Relaxed surfaces of InCuHfSe3 (Cmcm)

Miller indices refer to the conventional cell with roughly a = 3.8 Å, b = 13.9 Å, c = 10.1 Å. A slab's termination, or an adsorbate's site, needn't be the most stable one. Unless it was free, the lattice is the bulk crystal's, which may come from another functional.

A (010) slab (8 Cu, 8 Hf, 8 In and 24 Se atoms), relaxed in r2SCAN+rVV10:
48
Lattice="7.6019 0 0 0 10.0449 0 0 0 29.3021" pbc="T T F"
In 5.608 7.534 7.813
In 7.565 2.511 7.985
Se 7.589 5.521 9.238
Se 7.589 9.546 9.238
Se 3.812 5.512 9.257
Se 3.812 9.556 9.257
Se 1.955 2.511 10.095
Se 5.643 2.511 10.137
Cu 3.817 7.534 10.51
Cu 7.589 7.534 10.546
Hf 1.906 5.037 11.082
Hf 5.698 5.033 11.085
Hf 1.906 10.03 11.082
Hf 5.698 10.034 11.085
Cu 0.014 2.511 11.576
Cu 3.779 2.511 11.711
Se 1.904 7.534 12.04
Se 5.702 7.534 12.078
Se 0.011 0.509 12.923
Se 3.79 0.474 12.941
Se 0.011 4.514 12.923
Se 3.79 4.549 12.941
In 1.896 2.511 14.638
In 0.002 7.534 14.605
In 5.699 2.511 14.697
In 3.805 7.534 14.664
Se 1.911 5.496 16.361
Se 5.691 5.531 16.38
Se 5.691 9.536 16.38
Se 1.911 9.571 16.361
Se 0 2.511 17.224
Se 3.798 2.511 17.262
Cu 1.923 7.534 17.591
Cu 5.687 7.534 17.727
Hf 0.004 0.011 18.217
Hf 3.795 0.015 18.22
Hf 0.004 5.012 18.217
Hf 3.795 5.008 18.22
Cu 1.885 2.511 18.792
Cu 5.714 2.511 18.757
Se 0.058 7.534 19.166
Se 3.746 7.534 19.207
Se 1.889 0.489 20.045
Se 1.889 4.533 20.045
Se 5.714 0.498 20.064
Se 5.714 4.524 20.064
In 5.738 7.534 21.317
In 0.094 2.511 21.489

A (010) slab (4 Cu, 4 Hf, 4 In and 12 Se atoms), relaxed in r2SCAN+rVV10 with the first 10 atoms held:
24
Lattice="3.801 0 0 0 10.0449 0 0 0 27.555" pbc="T T F"
Hf 1.9 0 11.093
Hf 1.9 5.022 11.093
Cu 0 2.511 11.645
Se 1.9 7.534 12.06
Se 0 0.492 12.939
Se 0 4.531 12.939
In 0 7.534 14.616
In 1.9 2.511 14.686
Se 1.9 5.514 16.364
Se 1.9 9.553 16.364
In 0 2.511 7.76
In 1.9 7.534 7.8
Se 0 5.505 9.177
Se 0 9.563 9.177
Se 1.9 2.511 10.065
Cu 0 7.534 10.525
Se 0 2.511 17.138
Cu 1.9 7.534 17.695
Hf 0 0 18.275
Hf 0 5.022 18.275
Cu 1.9 2.511 18.664
Se 0 7.534 19.199
Se 1.9 0.558 19.988
Se 1.9 4.465 19.988
